Relaxed surfaces of Y3Sr2Te6 (C2/m)

Miller indices refer to the conventional cell with roughly a = 7.8 Å, b = 13.4 Å, c = 7.7 Å, beta = 109.5°. A slab's termination, or an adsorbate's site, needn't be the most stable one. Unless it was free, the lattice is the bulk crystal's, which may come from another functional.

A (131) slab (8 Sr, 24 Te and 12 Y atoms), relaxed in r2SCAN+rVV10:
44
Lattice="9.8669 0 0 3.8399 12.1013 0 0 0 25.0386" pbc="T T F"
Te 3.405 5.88 7.468
Te 9.173 4.029 7.593
Te 7.311 7.692 7.597
Te 11.342 9.622 7.746
Sr 8.366 10.87 7.731
Te 5.441 1.913 7.793
Sr 2.294 2.74 7.786
Te 5.223 11.662 7.758
Y 4.367 8.754 8.009
Y 6.253 4.798 8.113
Y 10.346 6.773 8.102
Te 8.356 0.581 10.835
Y 5.438 1.675 10.884
Sr 9.316 3.689 10.903
Sr 7.343 7.767 10.921
Te 4.282 8.806 10.931
Y 11.224 9.781 10.88
Y 5.317 11.755 10.851
Te 2.491 2.587 11.029
Te 10.47 6.767 11.048
Te 8.317 10.862 10.974
Te 6.181 4.69 11.066
Te 5.327 1.725 14.009
Te 11.054 9.646 13.991
Te 5.477 11.723 13.973
Sr 8.369 0.623 14.136
Te 3.341 5.551 14.065
Te 7.376 7.607 14.108
Sr 4.315 8.647 14.118
Y 2.38 2.637 14.155
Te 9.329 3.731 14.204
Y 6.341 4.658 14.187
Y 10.3 6.632 14.159
Y 11.179 9.64 16.937
Y 5.405 11.615 16.926
Y 7.291 7.659 17.029
Te 2.377 2.399 17.245
Sr 5.524 1.572 17.253
Te 6.435 4.751 17.281
Sr 3.292 5.543 17.307
Te 10.183 6.791 17.292
Te 8.512 0.283 17.446
Te 4.347 8.721 17.442
Te 8.253 10.533 17.571

A (10-1) slab (8 Sr, 24 Te and 12 Y atoms), relaxed in r2SCAN+rVV10:
44
Lattice="8.9136 0 0 0 13.2354 0 0 0 25.1222" pbc="T T F"
Te 0.392 6.618 7.219
Te 4.541 2.191 7.608
Te 4.541 11.044 7.608
Sr 6.845 4.475 7.837
Te 4.359 6.618 7.811
Sr 6.845 8.761 7.837
Te 0.118 2.108 7.857
Te 0.118 11.127 7.857
Y 6.734 0 8.024
Y 2.29 4.285 8.008
Y 2.29 8.95 8.008
Sr 4.449 2.197 10.91
Te 2.144 4.53 10.946
Te 2.144 8.706 10.946
Sr 4.449 11.038 10.91
Te 6.821 0 11.003
Y 0.009 2.268 10.963
Y 4.483 6.618 10.982
Y 0.009 10.968 10.963
Te 2.075 0 11.051
Te 6.762 4.513 11.073
Te 6.762 8.723 11.073
Te 8.747 2.105 14.05
Te 8.747 11.13 14.05
Y 2.112 0 14.14
Te 4.521 6.618 14.072
Te 8.688 6.618 14.119
Te 4.451 2.088 14.176
Y 6.586 4.35 14.159
Sr 2.146 4.42 14.212
Sr 2.146 8.815 14.212
Y 6.586 8.885 14.159
Te 4.451 11.147 14.176
Y 4.305 2.333 17.114
Y 8.774 6.618 17.098
Y 4.305 10.903 17.114
Te 2.236 0 17.311
Sr 8.664 2.143 17.286
Te 6.477 4.509 17.265
Te 6.477 8.726 17.265
Sr 8.664 11.093 17.286
Te 2.054 4.426 17.514
Te 2.054 8.809 17.514
Te 6.203 0 17.903

A (110) slab (4 Sr, 12 Te and 6 Y atoms), relaxed in r2SCAN+rVV10:
22
Lattice="7.6521 0 0 1.3352 7.5797 0 0 0 27.1398" pbc="T T F"
Te 3.781 6.483 7.747
Sr 5.007 3.594 8.199
Te 6.381 0.758 8.801
Y 1.473 5.742 9.484
Te 2.358 2.732 9.69
Y 5.154 7.528 10.283
Te 6.505 4.762 10.804
Y 7.602 1.935 11.452
Te 2.606 6.777 11.952
Sr 3.797 3.798 12.443
Te 5.186 0.906 12.995
Te 1.131 3.07 14.145
Sr 2.52 0.177 14.697
Te 5.046 4.779 15.188
Y 6.367 2.04 15.688
Te 8.799 6.793 16.336
Y 2.499 4.028 16.856
Te 3.958 1.244 17.449
Y 6.179 5.814 17.656
Te 7.588 3.218 18.338
Sr 1.31 0.382 18.941
Te 3.871 5.072 19.393

A (021) slab (6 Sr, 18 Te and 9 Y atoms), relaxed in r2SCAN+rVV10:
33
Lattice="7.8591 0 0 1.3295 9.7769 0 0 0 29.1834" pbc="T T F"
Te 2.387 6.229 7.705
Sr 1.101 3.354 8.122
Te 7.51 0.463 8.358
Te 6.292 4.702 9.094
Y 7.923 7.395 9.136
Te 5.302 8.819 9.928
Y 5.376 1.859 9.996
Y 3.871 6.027 10.357
Te 2.742 3.193 10.88
Sr 1.279 0.34 11.273
Te 1.332 7.127 11.793
Te 6.569 1.826 12.663
Sr 6.537 8.62 13.036
Te 5.063 5.75 13.25
Y 3.89 2.947 13.768
Te 2.559 0.19 14.298
Y 2.63 7.128 14.592
Te 1.371 4.29 14.886
Y 7.899 1.533 15.416
Te 8.055 8.506 15.934
Sr 6.581 5.636 16.148
Te 5.22 2.654 16.521
Te 3.927 7.129 17.39
Sr 2.65 4.139 17.911
Te 1.188 1.286 18.304
Y 1.388 8.229 18.827
Y 6.413 2.621 19.188
Te 7.816 5.437 19.255
Y 5.195 6.861 20.047
Te 6.827 9.554 20.09
Te 4.279 4.016 20.826
Sr 2.828 1.126 21.061
Te 2.872 8.027 21.479
